Relaxed structures from a DFT study of F on O's site next to a vacancy of O in SnO2 (P42/mnm)

They can include metastable forms and reference structures, such as a clean host or a free molecule. Learned potentials proposed many of the starting structures, and made any amorphous part.

A periodic cell (FO78Sn40, charge +3), relaxed in HSE06:
119
Lattice="9.5091 -4.7546 -6.3757 -4.7546 -9.5091 6.3757 -9.5091 4.7546 -6.3757" pbc="T T T"
O 0.999 -0.907 -11.211
O -1.435 -1.474 -9.579
O -3.287 1.475 -9.566
O 1.409 -3.33 -9.458
O -3.838 -5.71 -7.957
O -0.966 -3.883 -7.96
O 3.852 -3.806 -7.974
Sn -2.378 -2.374 -7.97
O -3.831 -0.898 -7.978
O 0.932 -0.916 -7.977
Sn 2.399 -2.355 -7.931
O -5.666 1.007 -7.945
F -3.34 -8.076 -6.376
O -1.475 -6.274 -6.376
O 3.328 -6.15 -6.376
Sn -4.759 -4.733 -6.376
Sn 0.009 -4.745 -6.376
Sn 4.789 -4.728 -6.376
O -3.317 -3.281 -6.376
O 1.456 -3.289 -6.376
O 6.248 -3.296 -6.376
O -1.452 -1.47 -6.376
O -6.208 -1.449 -6.376
Sn -4.75 -0.013 -6.376
Sn -0.015 -0.015 -6.376
O -3.298 1.445 -6.376
O -7.96 1.561 -6.376
O -0.997 -8.646 -4.854
O -5.639 -8.595 -4.803
O 3.846 -8.563 -4.776
Sn 7.093 -7.168 -4.767
Sn -7.121 -7.112 -4.783
Sn 2.451 -7.056 -4.757
O -3.839 -5.71 -4.796
O 0.896 -5.701 -4.79
O 5.681 -5.675 -4.775
O -0.966 -3.883 -4.793
O -5.682 -3.838 -4.774
O 3.852 -3.806 -4.779
Sn -7.134 -2.379 -4.782
Sn -2.378 -2.374 -4.783
Sn 2.399 -2.355 -4.822
O -8.548 -0.863 -4.791
O -3.831 -0.898 -4.774
O 0.932 -0.916 -4.776
O -5.666 1.006 -4.808
Sn -2.331 -7.064 -4.718
Sn -7.248 2.254 -4.636
O 1.409 -3.33 -3.295
O -1.487 -10.972 -3.207
Sn -4.749 -9.51 -3.188
Sn -0.011 -9.51 -3.195
Sn 4.744 -9.518 -3.191
O -3.283 -8.06 -3.217
O 6.215 -8.078 -3.171
O 1.442 -8.033 -3.219
O -6.228 -6.201 -3.175
O 3.303 -6.157 -3.152
Sn -9.52 -4.755 -3.182
Sn -4.765 -4.763 -3.186
Sn -0.023 -4.777 -3.198
Sn 4.78 -4.725 -3.191
O -8.067 -3.278 -3.158
O -3.294 -3.324 -3.205
O -10.944 -1.473 -3.24
O -1.435 -1.474 -3.174
O -6.206 -1.403 -3.225
Sn -9.532 -0.022 -3.179
Sn -4.73 0.03 -3.186
O -3.287 1.475 -3.186
O -1.435 -6.228 -3.137
Sn 2.261 -2.5 -1.741
Sn -11.84 -2.31 -1.659
Sn 2.388 -11.867 -1.594
O 0.916 -10.423 -1.607
O -5.667 -8.585 -1.6
O -0.934 -8.597 -1.607
O 3.827 -8.593 -1.602
Sn -2.408 -7.161 -1.576
Sn -7.132 -7.143 -1.587
Sn 2.375 -7.134 -1.594
O -3.846 -5.693 -1.596
O 0.961 -5.618 -1.586
O -5.663 -3.808 -1.6
O -0.876 -3.805 -1.587
Sn -2.416 -2.413 -1.609
Sn -7.058 -2.301 -1.62
O -8.613 -0.947 -1.586
O -3.828 -0.92 -1.602
O -8.677 -5.701 -1.539
O -10.506 -3.891 -1.523
O 0.999 -0.906 -1.541
O 3.309 -10.955 -0.001
O -1.436 -10.941 -0.001
Sn 0.014 -9.492 -0.001
O -3.315 -8.077 -0.001
O 1.443 -8.03 -0.001
O -6.255 -6.177 -0.001
O -1.463 -6.233 -0.001
Sn -4.767 -4.757 -0.001
Sn -0.029 -4.785 -0.001
Sn -9.32 -4.553 0
O -3.298 -3.333 0
O -7.944 -3.198 -0.001
O -1.501 -1.52 -0.001
Sn -0.118 -0.116 -0.001
O -8.676 -5.701 1.538
O 0.916 -10.423 1.606
O -5.668 -8.585 1.598
O -0.934 -8.597 1.606
Sn -2.408 -7.161 1.574
Sn -7.132 -7.143 1.586
O -3.847 -5.693 1.595
O -0.876 -3.805 1.586
O -1.487 -10.972 3.206
Sn -4.749 -9.51 3.186
O -3.283 -8.06 3.216
O -6.228 -6.202 3.174
O -5.639 -8.596 4.802

A periodic cell (FO78Sn40, charge +1), relaxed in HSE06:
119
Lattice="9.5091 -4.7546 -6.3757 -4.7546 -9.5091 6.3757 -9.5091 4.7546 -6.3757" pbc="T T T"
O 0.896 -0.943 -11.179
O -1.447 -1.473 -9.565
O -3.3 1.45 -9.568
O 1.461 -3.288 -9.536
O 3.839 -3.815 -7.967
Sn -2.382 -2.36 -7.965
Sn 2.432 -2.319 -7.986
O -3.836 -0.914 -7.972
O 0.949 -0.895 -7.984
O -5.685 0.921 -7.972
O -3.834 -5.674 -7.933
O -0.955 -3.886 -7.929
F -3.429 -8.196 -6.377
O 3.276 -6.19 -6.376
Sn 4.754 -4.756 -6.376
Sn -4.789 -4.72 -6.376
Sn 0.129 -4.626 -6.376
O -3.31 -3.278 -6.376
O 6.21 -3.309 -6.376
O 1.512 -3.22 -6.376
O -6.202 -1.457 -6.376
O -1.425 -1.467 -6.376
Sn -4.76 0.005 -6.376
O -3.296 1.448 -6.376
O -8.072 1.452 -6.376
O -5.695 -8.612 -4.802
O -0.906 -8.578 -4.816
O 3.837 -8.599 -4.777
Sn 7.085 -7.175 -4.759
Sn -7.141 -7.132 -4.786
Sn 2.386 -7.147 -4.788
Sn -2.266 -7.021 -4.823
O -3.834 -5.674 -4.818
O 0.867 -5.707 -4.822
O 5.657 -5.694 -4.778
O -0.955 -3.886 -4.823
O -5.692 -3.829 -4.771
O 3.839 -3.815 -4.785
Sn -7.133 -2.359 -4.778
Sn -2.382 -2.36 -4.787
Sn 2.432 -2.319 -4.766
O -8.58 -0.903 -4.78
O -3.836 -0.915 -4.78
O 0.949 -0.895 -4.768
O -5.685 0.92 -4.78
Sn -7.141 2.368 -4.79
O -3.261 -8.02 -3.27
O -1.452 -10.942 -3.222
Sn -4.733 -9.49 -3.206
Sn 0.008 -9.495 -3.195
Sn 4.747 -9.531 -3.181
O 6.205 -8.078 -3.158
O 1.447 -8.033 -3.193
O -6.204 -6.231 -3.197
O -1.429 -6.181 -3.171
O 3.279 -6.191 -3.203
Sn -4.762 -4.776 -3.195
Sn -9.501 -4.74 -3.181
Sn 0.015 -4.736 -3.185
Sn 4.75 -4.749 -3.19
O -8.062 -3.279 -3.183
O -3.304 -3.324 -3.218
O 1.461 -3.288 -3.216
O -1.447 -1.473 -3.188
O -10.938 -1.427 -3.205
O -6.231 -1.436 -3.173
Sn -9.495 0.019 -3.191
Sn -4.76 0.005 -3.186
O -3.3 1.45 -3.184
Sn 2.368 -11.887 -1.59
O 0.921 -10.422 -1.599
O -5.658 -8.588 -1.605
O -0.921 -8.582 -1.604
O 3.817 -8.584 -1.605
Sn -7.127 -7.148 -1.599
Sn -2.384 -7.142 -1.608
Sn 2.377 -7.113 -1.599
O -8.572 -5.681 -1.603
O -3.837 -5.692 -1.605
O 0.93 -5.657 -1.596
O -10.415 -3.821 -1.559
O -5.672 -3.844 -1.599
O -0.927 -3.83 -1.601
Sn -7.123 -2.393 -1.588
Sn -2.424 -2.421 -1.617
Sn 2.368 -2.387 -1.586
Sn -11.777 -2.268 -1.554
O -8.643 -0.953 -1.553
O -3.852 -0.94 -1.598
O 0.896 -0.944 -1.573
O 3.29 -10.961 0
O -1.428 -10.928 0
Sn -4.74 -9.505 0
Sn 0.019 -9.481 0
O -3.297 -8.053 0
O 1.458 -8.032 0
O -10.965 -6.218 0
O -6.212 -6.227 0
O -1.463 -6.219 0
Sn -9.48 -4.792 0
Sn -4.762 -4.783 0
Sn -0.021 -4.762 0
O -8.037 -3.316 0
O -3.321 -3.336 0
O -1.543 -1.529 0
Sn -0.142 -0.138 -0.001
O 0.921 -10.422 1.599
O -5.658 -8.589 1.604
O -0.921 -8.582 1.603
Sn -7.127 -7.148 1.599
Sn -2.384 -7.142 1.607
O -8.572 -5.681 1.602
O -3.837 -5.692 1.605
O -0.927 -3.83 1.6
O -1.452 -10.942 3.221
Sn -4.734 -9.49 3.205
O -6.203 -6.231 3.196
O -3.261 -8.021 3.268
O -5.695 -8.613 4.801

A periodic cell (FO78Sn40, charge +3), relaxed in DD-r2SCAN (24.3% exact exchange):
119
Lattice="9.4416 -4.7208 -6.343 -4.7208 -9.4416 6.343 -9.4416 4.7208 -6.343" pbc="T T T"
O 0.994 -0.902 -11.155
O -1.424 -1.466 -9.53
Sn 0.003 -0.005 -9.513
O -3.268 1.457 -9.517
O 1.395 -3.312 -9.408
O -3.814 -5.677 -7.914
O -0.964 -3.859 -7.918
O 3.82 -3.783 -7.933
Sn -2.364 -2.362 -7.929
Sn 2.378 -2.344 -7.889
O -3.804 -0.9 -7.937
O 0.924 -0.916 -7.935
O -5.63 0.996 -7.902
F -3.322 -8.021 -6.343
O -1.464 -6.234 -6.343
O 3.302 -6.109 -6.343
Sn -4.73 -4.703 -6.343
Sn 0.003 -4.719 -6.343
Sn 4.752 -4.7 -6.343
O -3.298 -3.265 -6.343
O 1.44 -3.274 -6.343
O 6.201 -3.281 -6.343
O -1.443 -1.462 -6.343
O -6.166 -1.441 -6.343
Sn -4.717 -0.02 -6.343
Sn -0.017 -0.019 -6.343
O -3.278 1.426 -6.343
O -7.912 1.541 -6.343
O -0.997 -8.592 -4.83
O -5.601 -8.533 -4.777
O 3.815 -8.504 -4.751
Sn -7.072 -7.066 -4.757
O -3.814 -5.677 -4.771
O 0.888 -5.668 -4.765
O -0.964 -3.859 -4.767
O 3.82 -3.783 -4.753
Sn -7.088 -2.367 -4.757
Sn -2.364 -2.362 -4.757
Sn 2.378 -2.344 -4.797
O -8.488 -0.864 -4.765
O 0.924 -0.916 -4.75
O -5.63 0.996 -4.784
Sn 7.042 -7.122 -4.743
Sn -2.319 -7.021 -4.694
Sn 2.43 -7.011 -4.733
O 5.64 -5.642 -4.75
O -5.648 -3.813 -4.748
O -3.804 -0.9 -4.748
Sn -7.199 2.234 -4.612
O 1.395 -3.312 -3.277
O -1.477 -10.898 -3.189
Sn 4.708 -9.454 -3.174
Sn -0.015 -9.448 -3.177
O -3.264 -8.01 -3.198
O 1.425 -7.984 -3.203
O 6.167 -8.028 -3.155
O -6.186 -6.159 -3.157
Sn -9.457 -4.728 -3.166
Sn -4.734 -4.734 -3.169
Sn -0.026 -4.748 -3.181
Sn 4.742 -4.697 -3.174
O -3.275 -3.307 -3.188
O -10.868 -1.467 -3.222
O -1.424 -1.466 -3.156
O -6.164 -1.396 -3.207
Sn -9.467 -0.027 -3.161
Sn -4.699 0.024 -3.169
Sn 0.003 -0.005 -3.173
O -3.268 1.457 -3.169
O -1.426 -6.188 -3.121
O 3.278 -6.116 -3.135
O -8.016 -3.263 -3.14
Sn 2.243 -2.486 -1.73
Sn 2.369 -11.787 -1.585
O 0.908 -10.357 -1.597
O -5.632 -8.526 -1.59
O -0.932 -8.539 -1.598
O 3.794 -8.534 -1.594
Sn -7.086 -7.097 -1.578
Sn -2.393 -7.113 -1.566
Sn 2.354 -7.088 -1.586
O -3.82 -5.66 -1.587
O 0.954 -5.585 -1.578
O -5.627 -3.784 -1.591
O -0.874 -3.781 -1.579
Sn -2.4 -2.401 -1.6
Sn -11.76 -2.3 -1.649
Sn -7.012 -2.29 -1.609
O -8.553 -0.947 -1.578
O -3.801 -0.921 -1.593
O -8.617 -5.67 -1.531
O -10.439 -3.871 -1.513
O 0.994 -0.902 -1.53
O -1.427 -10.867 0
O 3.283 -10.879 0
Sn 0.011 -9.429 0
O -3.295 -8.026 0
O 1.428 -7.979 0
O -1.451 -6.189 0
O -6.213 -6.135 0
Sn -0.026 -4.75 0
Sn -4.736 -4.728 0
Sn -9.261 -4.533 0
O -3.278 -3.317 0
O -7.894 -3.184 0
O -1.49 -1.51 0
Sn -0.117 -0.112 0
O -8.617 -5.67 1.532
O 0.908 -10.357 1.598
O -5.632 -8.527 1.591
O -0.932 -8.54 1.598
Sn -7.086 -7.097 1.579
Sn -2.393 -7.113 1.566
O -3.82 -5.66 1.588
O -0.874 -3.781 1.579
O -1.477 -10.898 3.189
O -3.264 -8.01 3.199
O -6.186 -6.159 3.158
O -5.601 -8.533 4.777

A periodic cell (FO78Sn40, charge +1), relaxed in DD-r2SCAN (24.3% exact exchange):
119
Lattice="9.4416 -4.7208 -6.343 -4.7208 -9.4416 6.343 -9.4416 4.7208 -6.343" pbc="T T T"
O 0.894 -0.938 -11.123
O 1.447 -3.269 -9.488
O -1.433 -1.46 -9.516
O -3.278 1.435 -9.519
O -3.808 -5.641 -7.892
O -0.949 -3.856 -7.89
O 3.808 -3.789 -7.926
Sn -2.364 -2.345 -7.924
Sn 2.41 -2.308 -7.943
O -3.808 -0.913 -7.931
O 0.943 -0.892 -7.943
O -5.648 0.913 -7.93
F -3.402 -8.135 -6.343
O 3.254 -6.148 -6.343
Sn -4.755 -4.689 -6.343
Sn 4.718 -4.726 -6.343
Sn 0.116 -4.607 -6.343
O -3.288 -3.26 -6.343
O 6.163 -3.29 -6.343
O 1.492 -3.206 -6.343
O -1.414 -1.456 -6.343
O -6.158 -1.448 -6.343
Sn -4.727 0.002 -6.343
O -8.017 1.438 -6.343
O -3.275 1.433 -6.343
O -5.655 -8.548 -4.779
O -0.908 -8.52 -4.791
O 3.807 -8.538 -4.751
Sn -7.091 -7.083 -4.761
Sn 2.368 -7.099 -4.762
Sn -2.244 -6.967 -4.807
O 0.864 -5.67 -4.795
O 5.618 -5.658 -4.753
O -3.808 -5.642 -4.793
O -0.949 -3.856 -4.796
O 3.808 -3.789 -4.76
Sn -7.083 -2.346 -4.753
Sn -2.364 -2.345 -4.761
O -8.518 -0.902 -4.756
O -3.808 -0.913 -4.755
O -5.648 0.913 -4.756
Sn -7.091 2.349 -4.765
Sn 7.036 -7.125 -4.735
O -5.653 -3.802 -4.745
Sn 2.41 -2.308 -4.743
O 0.943 -0.892 -4.743
O -3.239 -7.965 -3.258
O -1.441 -10.867 -3.203
Sn 4.714 -9.466 -3.164
Sn -4.698 -9.422 -3.19
Sn 0.005 -9.431 -3.178
O 1.433 -7.981 -3.177
O -6.159 -6.186 -3.18
O -1.418 -6.138 -3.157
O 3.256 -6.148 -3.185
Sn -9.437 -4.71 -3.164
Sn -4.728 -4.745 -3.178
Sn 0.014 -4.704 -3.167
Sn 4.715 -4.719 -3.174
O -8.009 -3.261 -3.166
O -3.282 -3.304 -3.201
O 1.447 -3.268 -3.198
O -1.433 -1.461 -3.17
O -10.859 -1.418 -3.186
O -6.186 -1.427 -3.157
Sn -9.427 0.016 -3.175
Sn -4.727 0.002 -3.169
O -3.278 1.435 -3.167
O 6.16 -8.025 -3.142
Sn 2.35 -11.804 -1.581
O 0.914 -10.353 -1.59
O -5.62 -8.526 -1.596
O -0.919 -8.523 -1.595
O 3.788 -8.523 -1.597
Sn -7.078 -7.1 -1.59
Sn -2.369 -7.094 -1.601
Sn 2.358 -7.067 -1.59
O -3.809 -5.656 -1.596
O -8.512 -5.645 -1.595
O 0.924 -5.622 -1.587
O -10.349 -3.799 -1.551
O -5.634 -3.817 -1.591
O -0.923 -3.803 -1.592
Sn -7.074 -2.378 -1.58
Sn -2.406 -2.404 -1.607
Sn 2.351 -2.372 -1.578
O -3.824 -0.937 -1.589
O 0.894 -0.937 -1.562
Sn -11.686 -2.246 -1.536
O -8.578 -0.95 -1.547
O -1.419 -10.853 0
O 3.266 -10.881 0
Sn -4.708 -9.439 0
Sn 0.016 -9.417 0
O -3.276 -7.999 0
O 1.445 -7.98 0
O -10.885 -6.176 0
O -6.168 -6.183 0
O -1.453 -6.176 0
Sn -9.414 -4.761 0
Sn -4.729 -4.751 0
Sn -0.022 -4.731 0
O -7.985 -3.297 0
O -3.3 -3.316 0
O -1.529 -1.516 0
Sn -0.137 -0.135 0
O 0.914 -10.353 1.591
O -5.62 -8.526 1.597
O -0.919 -8.522 1.595
Sn -7.078 -7.099 1.591
Sn -2.369 -7.094 1.602
O -3.809 -5.656 1.597
O -8.512 -5.645 1.595
O -0.923 -3.803 1.592
O -1.441 -10.867 3.204
Sn -4.698 -9.422 3.19
O -6.159 -6.187 3.18
O -3.239 -7.966 3.258
O -5.655 -8.548 4.779

A periodic cell (FO78Sn40, charge +3), relaxed in r2SCAN:
119
Lattice="9.5192 -4.7596 -6.4013 -4.7596 -9.5192 6.4013 -9.5192 4.7596 -6.4013" pbc="T T T"
O 1.003 -0.905 -11.258
O -1.436 -1.479 -9.618
Sn 0.004 -0.005 -9.6
O -3.294 1.468 -9.605
O 1.409 -3.336 -9.499
O -3.847 -5.722 -7.987
O -0.971 -3.891 -7.992
O 3.851 -3.816 -8.005
Sn -2.382 -2.381 -8.002
Sn 2.397 -2.364 -7.962
O -3.837 -0.907 -8.011
O 0.931 -0.923 -8.007
O -5.672 1.003 -7.974
F -3.35 -8.084 -6.401
O -1.476 -6.284 -6.401
O 3.327 -6.162 -6.401
Sn 0.004 -4.757 -6.401
Sn -4.769 -4.741 -6.401
Sn 4.79 -4.74 -6.401
O -3.323 -3.29 -6.401
O 1.452 -3.3 -6.401
O 6.252 -3.308 -6.401
O -6.217 -1.456 -6.401
O -1.455 -1.474 -6.401
Sn -4.756 -0.021 -6.401
Sn -0.016 -0.019 -6.401
O -3.301 1.436 -6.401
O -7.979 1.552 -6.401
O -1.009 -8.665 -4.872
O -5.646 -8.603 -4.82
O 3.846 -8.576 -4.795
Sn 7.099 -7.18 -4.787
Sn -7.131 -7.124 -4.801
Sn 2.448 -7.071 -4.777
O -3.847 -5.722 -4.815
O 0.894 -5.714 -4.808
O 5.685 -5.688 -4.794
O -0.971 -3.891 -4.811
O -5.693 -3.846 -4.792
O 3.851 -3.816 -4.798
Sn -7.146 -2.387 -4.8
Sn -2.382 -2.381 -4.801
Sn 2.397 -2.364 -4.84
O -8.557 -0.87 -4.809
O -3.837 -0.907 -4.791
O 0.931 -0.923 -4.795
O -5.672 1.003 -4.828
Sn -2.338 -7.077 -4.737
Sn -7.253 2.257 -4.659
O 1.409 -3.336 -3.304
O -10.956 -1.479 -3.252
O -1.489 -10.987 -3.216
Sn -0.015 -9.525 -3.206
Sn 4.747 -9.532 -3.203
O -3.29 -8.074 -3.227
O 6.219 -8.093 -3.183
O 1.438 -8.048 -3.232
O -6.238 -6.21 -3.186
O 3.303 -6.168 -3.165
Sn -9.534 -4.766 -3.195
Sn -4.772 -4.773 -3.198
Sn -0.024 -4.785 -3.21
Sn 4.78 -4.736 -3.204
O -8.081 -3.289 -3.169
O -3.3 -3.334 -3.217
O -1.436 -1.479 -3.185
O -6.216 -1.409 -3.237
Sn -9.543 -0.025 -3.191
Sn -4.739 0.024 -3.197
Sn 0.004 -0.005 -3.202
O -3.294 1.469 -3.198
O -1.437 -6.239 -3.149
Sn 2.266 -2.502 -1.742
Sn -11.857 -2.318 -1.664
Sn 2.388 -11.884 -1.6
O 0.914 -10.441 -1.611
O -5.676 -8.597 -1.605
O -0.938 -8.61 -1.612
O 3.826 -8.606 -1.609
Sn -7.143 -7.157 -1.593
Sn -2.411 -7.171 -1.58
Sn 2.373 -7.147 -1.6
O -3.852 -5.704 -1.601
O 0.962 -5.629 -1.592
O -5.673 -3.816 -1.606
O -0.879 -3.811 -1.593
Sn -2.42 -2.42 -1.614
Sn -7.072 -2.311 -1.624
O -8.625 -0.954 -1.592
O -3.834 -0.928 -1.607
O -8.691 -5.72 -1.546
O -10.528 -3.905 -1.529
O 1.002 -0.906 -1.544
O -1.44 -10.958 0
O 3.309 -10.969 0
Sn 0.01 -9.508 0
O -3.321 -8.09 0
O 1.441 -8.045 0
O -6.265 -6.186 0
O -1.464 -6.24 0
Sn -4.775 -4.767 0
Sn -0.027 -4.789 0
Sn -9.342 -4.574 0
O -3.304 -3.343 0
O -7.961 -3.213 0
O -1.504 -1.523 0
Sn -0.118 -0.113 0
O -8.69 -5.72 1.547
O 0.914 -10.441 1.612
O -5.676 -8.597 1.606
O -0.938 -8.61 1.612
Sn -7.143 -7.157 1.593
Sn -2.411 -7.171 1.581
O -3.852 -5.704 1.602
O -0.879 -3.811 1.594
O -1.489 -10.987 3.216
O -3.29 -8.074 3.227
O -6.238 -6.21 3.187
O -5.646 -8.603 4.82

A periodic cell (FO78Sn40, charge +1), relaxed in r2SCAN:
119
Lattice="9.5192 -4.7596 -6.4013 -4.7596 -9.5192 6.4013 -9.5192 4.7596 -6.4013" pbc="T T T"
O 0.903 -0.941 -11.225
O 1.46 -3.294 -9.575
O -1.446 -1.474 -9.604
O -3.304 1.447 -9.607
O -3.839 -5.686 -7.963
O -0.961 -3.891 -7.965
O 3.84 -3.822 -7.998
Sn -2.385 -2.364 -7.997
Sn 2.429 -2.328 -8.015
O -3.84 -0.919 -8.004
O 0.949 -0.9 -8.015
O -5.693 0.92 -8.003
F -3.421 -8.194 -6.401
O 3.279 -6.198 -6.401
Sn 4.758 -4.764 -6.401
Sn -4.796 -4.725 -6.401
Sn 0.114 -4.647 -6.401
O -3.315 -3.285 -6.401
O 6.216 -3.317 -6.401
O 1.504 -3.234 -6.401
O -6.207 -1.462 -6.401
O -1.427 -1.47 -6.401
Sn -4.766 0.002 -6.401
O -3.301 1.447 -6.401
O -8.082 1.452 -6.401
O -5.697 -8.617 -4.822
O -0.913 -8.591 -4.837
O 3.84 -8.608 -4.795
Sn 2.388 -7.157 -4.806
Sn 7.094 -7.183 -4.779
Sn -7.149 -7.142 -4.805
Sn -2.268 -7.03 -4.836
O -3.84 -5.687 -4.839
O 0.867 -5.72 -4.837
O 5.663 -5.704 -4.797
O -0.961 -3.892 -4.838
O -5.699 -3.834 -4.788
O 3.84 -3.822 -4.804
Sn -7.142 -2.364 -4.796
Sn -2.385 -2.364 -4.805
Sn 2.429 -2.328 -4.787
O -8.587 -0.906 -4.801
O -3.84 -0.919 -4.798
O 0.949 -0.9 -4.787
O -5.693 0.92 -4.799
Sn -7.149 2.369 -4.808
O -3.266 -8.032 -3.28
O -1.455 -10.957 -3.232
Sn -4.738 -9.501 -3.218
Sn 0.005 -9.508 -3.206
Sn 4.752 -9.543 -3.194
O 6.211 -8.09 -3.171
O 1.445 -8.046 -3.206
O -6.209 -6.238 -3.209
O -1.43 -6.189 -3.176
O 3.281 -6.199 -3.215
Sn -4.767 -4.783 -3.206
Sn 4.753 -4.757 -3.203
Sn -9.514 -4.748 -3.195
Sn 0.014 -4.743 -3.195
O -8.074 -3.287 -3.195
O -3.308 -3.331 -3.23
O 1.46 -3.294 -3.227
O -1.446 -1.474 -3.199
O -10.949 -1.43 -3.225
O -6.238 -1.439 -3.186
Sn -9.505 0.017 -3.205
Sn -4.766 0.003 -3.198
O -3.304 1.447 -3.196
Sn 2.37 -11.901 -1.596
O 0.921 -10.438 -1.605
O -5.666 -8.598 -1.61
O -0.925 -8.594 -1.608
O 3.82 -8.594 -1.613
Sn -7.136 -7.158 -1.605
Sn -2.388 -7.153 -1.611
Sn 2.377 -7.124 -1.605
O -8.582 -5.691 -1.61
O -3.842 -5.702 -1.61
O 0.932 -5.666 -1.6
O -10.431 -3.83 -1.564
O -5.679 -3.849 -1.606
O -0.928 -3.833 -1.605
Sn -7.132 -2.397 -1.595
Sn -2.425 -2.423 -1.621
Sn 2.37 -2.391 -1.592
Sn -11.788 -2.27 -1.565
O -8.653 -0.961 -1.563
O -3.856 -0.944 -1.604
O 0.903 -0.941 -1.577
O 3.292 -10.971 0
O -1.432 -10.944 0
Sn -4.747 -9.518 0
Sn 0.017 -9.496 0
O -3.303 -8.065 0
O 1.459 -8.046 0
O -10.975 -6.226 0
O -6.221 -6.233 0
O -1.464 -6.227 0
Sn -9.489 -4.801 0
Sn -4.769 -4.789 0
Sn -0.021 -4.768 0
O -8.049 -3.324 0
O -3.325 -3.342 0
O -1.542 -1.527 0
Sn -0.135 -0.133 0
O 0.921 -10.438 1.605
O -5.666 -8.598 1.61
O -0.925 -8.594 1.608
Sn -7.135 -7.158 1.606
Sn -2.388 -7.153 1.612
O -8.582 -5.691 1.611
O -3.841 -5.702 1.61
O -0.928 -3.833 1.606
O -1.455 -10.956 3.233
Sn -4.738 -9.502 3.218
O -6.209 -6.239 3.21
O -3.266 -8.032 3.28
O -5.697 -8.617 4.823
